Relaxed surfaces of USCrO9 (P-1)

Miller indices refer to the conventional cell with roughly a = 6.6 Å, b = 6.9 Å, c = 8.1 Å, alpha = 88.1°, beta = 78.3°, gamma = 75.8°. A slab's termination, or an adsorbate's site, needn't be the most stable one. Unless it was free, the lattice is the bulk crystal's, which may come from another functional.

A (110) slab (6 Cr, 54 O, 6 S and 6 U atoms), relaxed in r2SCAN+rVV10:
72
Lattice="7.9793 0 0 1.033 8.339 0 0 0 31.6637" pbc="T T F"
O 8.013 2.98 7.652
O 2.928 0.079 8.842
S 8.246 2.883 9.044
O 4.602 3.02 9.075
O 1.696 2.966 9.429
O 4.553 5.947 9.546
O 7.607 1.741 9.715
O 7.6 4.166 9.703
O 6.367 7.984 9.707
Cr 4.806 7.543 9.81
O 1.354 7.19 9.946
U 3.67 3.888 10.281
U 8.344 8.136 11.053
Cr 7.112 4.513 11.382
O 2.724 4.798 11.446
O 7.18 6.126 11.542
O 4.254 7.855 11.509
O 3.537 1.912 11.589
O 5.572 3.978 11.569
O 1.312 1.009 11.739
S 2.702 0.842 12.124
O 6.344 0.717 12.198
O 8.056 3.783 12.384
O 1.427 6.976 12.903
O 2.857 0.683 13.556
O 4.162 3.815 14.019
O 5.908 6.93 14.189
S 1.584 6.815 14.336
O 2.984 6.652 14.708
O 5.108 1.522 14.915
O 0.754 5.749 14.882
O 1.08 8.151 14.939
O 6.596 3.774 14.951
O 1.531 2.871 15.148
Cr 5.102 3.139 15.061
U 4.975 7.842 15.368
U 0.574 3.792 16.296
O 2.985 0.424 16.516
Cr 7.393 0.156 16.603
O 7.387 1.773 16.749
O 4.469 3.483 16.725
O 6.932 7.859 16.713
O 4.795 5.885 16.782
O 2.565 4.982 16.956
S 3.965 4.819 17.328
O 7.62 4.704 17.474
O 1.387 7.819 17.645
O 1.659 2.612 18.108
O 4.122 4.657 18.761
O 5.472 7.851 19.28
S 1.813 2.453 19.54
O 6.151 2.578 19.466
O 3.204 2.286 19.925
O 0.978 1.382 20.075
O 6.348 5.507 20.122
O 7.956 7.656 20.095
O 1.295 3.778 20.155
O 2.825 6.836 20.218
Cr 6.416 7.121 20.282
U 5.184 3.497 20.611
U 1.878 7.746 21.382
O 4.195 4.444 21.718
O 4.888 1.554 21.949
Cr 0.743 4.09 21.854
O 7.161 3.649 21.956
O 5.928 7.468 21.961
O 0.996 5.687 22.117
O 2.819 0.329 22.235
O 7.893 0.275 22.588
S 4.249 0.412 22.619
O 1.588 3.216 22.822
O 4.482 0.315 24.011
